Relaxed crystal structures

U2PtAl3 (P63/mmc), relaxed in r2SCAN:
{"group": "P6_3/mmc", "cell": {"a": 5.611, "c": 8.204}, "sites": [["U", "4f", "1/3", "2/3", 0.0929], ["Pt", "2a", 0, 0, 0], ["Al", "6h", 0.8331, 0.6662, 0.25]]}

Gd2Co2AlC (Immm), relaxed in r2SCAN:
{"group": "Immm", "cell": {"a": 4.027, "b": 6.086, "c": 8.534}, "sites": [["Gd", "4i", 0, 0, 0.3076], ["Co", "4g", 0, 0.2104, 0], ["Al", "2b", 0, 0.5, 0.5], ["C", "2d", 0.5, 0, 0.5]]}
